Relaxed point defects in HfAuGa (P-6m2)

Each is one defect in a periodic cell, named by the atoms that it adds and removes. Nearby atoms may have rearranged, and its site needn't be the most stable one. Unless it was free, the lattice is the bulk crystal's, which may come from another functional.

One Ga vacancy (Au16Ga15Hf16), relaxed in r2SCAN:
47
Lattice="0 -7.4882 -6.7153 -8.6466 0 6.7153 -17.2933 14.9764 13.4306" pbc="T T T"
Ga -2.132 -6.241 -4.751
Hf -2.15 -3.754 -3.35
Ga -4.31 -2.461 -2.002
Au -4.311 -4.99 -1.415
Hf -6.485 -3.779 0.01
Hf -4.307 -0.016 -0.009
Au -8.558 -5.045 1.436
Au -6.485 -1.256 1.448
Ga -8.637 -2.524 1.971
Ga -10.838 1.247 1.964
Ga -6.485 1.25 1.962
Hf -8.654 0.003 3.351
Hf -4.316 0.003 3.351
Hf -10.82 3.734 3.365
Ga -10.839 1.22 4.711
Ga -6.485 1.265 4.714
Ga -13.016 4.972 4.707
Ga -8.66 5.027 4.713
Au -15.132 -1.273 5.334
Au -10.783 -1.258 5.283
Au -12.954 2.501 5.335
Au -8.659 2.498 5.301
Hf -10.787 3.741 6.723
Hf -15.132 3.778 6.712
Hf -8.663 7.472 6.706
Au -17.297 2.494 8.147
Au -12.966 2.494 8.147
Au -10.814 6.237 8.136
Au -15.132 6.347 8.157
Ga -17.282 5.01 8.68
Ga -12.981 5.01 8.68
Hf -17.047 7.627 9.983
Hf -13.217 7.627 9.983
Hf -15.132 10.946 9.983
Hf -15.132 3.767 10.071
Ga -19.424 8.708 11.427
Ga -17.247 12.461 11.422
Ga -15.132 8.734 11.591
Au -19.48 6.23 11.998
Au -23.778 6.257 12.008
Au -17.309 9.99 12.05
Hf -25.919 7.507 13.443
Hf -21.638 7.507 13.443
Hf -19.476 11.23 13.439
Au -21.705 9.932 14.867
Au -19.449 13.726 14.852
Ga -21.626 12.453 15.402
